Relaxed surfaces of Ti2Mn3Ge (R-3m)

Miller indices refer to the conventional cell with roughly a = 4.9 Å, c = 12.2 Å. A slab's termination, or an adsorbate's site, needn't be the most stable one. Unless it was free, the lattice is the bulk crystal's, which may come from another functional.

A (10-11) slab (3 Ge, 9 Mn and 6 Ti atoms, net moment 4.1 μB), relaxed in r2SCAN with the first 6 atoms held:
18
Lattice="4.8333 0 0 2.3395 4.3549 0 0 0 25.3387" pbc="T T F"
Ti 4.705 4.329 11.407
Mn 2.28 2.879 11.903
Ti 4.689 1.429 12.4
Ge 2.221 1.403 13.932
Mn 3.391 3.581 13.932
Mn 5.807 3.581 13.932
Ti 2.496 2.925 7.545
Mn 4.877 1.431 7.639
Ti 2.484 0.006 8.444
Mn 3.598 2.195 9.847
Mn 5.992 2.187 9.849
Ge 4.84 0.025 9.903
Ti 4.599 1.362 15.439
Mn 4.525 4.307 15.975
Ti 2.093 2.82 16.425
Ge 4.424 2.779 17.941
Mn 0.788 0.619 18.014
Mn 3.228 0.655 18.053

A (01-12) slab (3 Ge, 9 Mn and 6 Ti atoms, net moment 2.2 μB), relaxed in r2SCAN with the first 6 atoms held:
18
Lattice="4.8333 0 0 0.1184 5.017 0 0 0 24.3841" pbc="T T F"
Mn 1.093 3.843 10.872
Mn 3.509 3.843 10.872
Ti 2.195 1.361 11.752
Ge 4.561 0.107 12.632
Mn 4.62 2.616 12.632
Ti 2.211 3.87 13.513
Mn 1.371 1.326 6.993
Mn 3.846 1.309 7.439
Ti 4.787 3.846 8.362
Mn 2.219 0.054 9.008
Ge 2.338 2.558 9.092
Ti 4.712 1.312 10.033
Mn 0.963 1.387 14.382
Mn 3.336 1.392 14.427
Ti 4.523 3.907 15.185
Mn 2.004 0.129 16.248
Ge 2.023 2.706 16.234
Ti 4.383 1.473 16.67
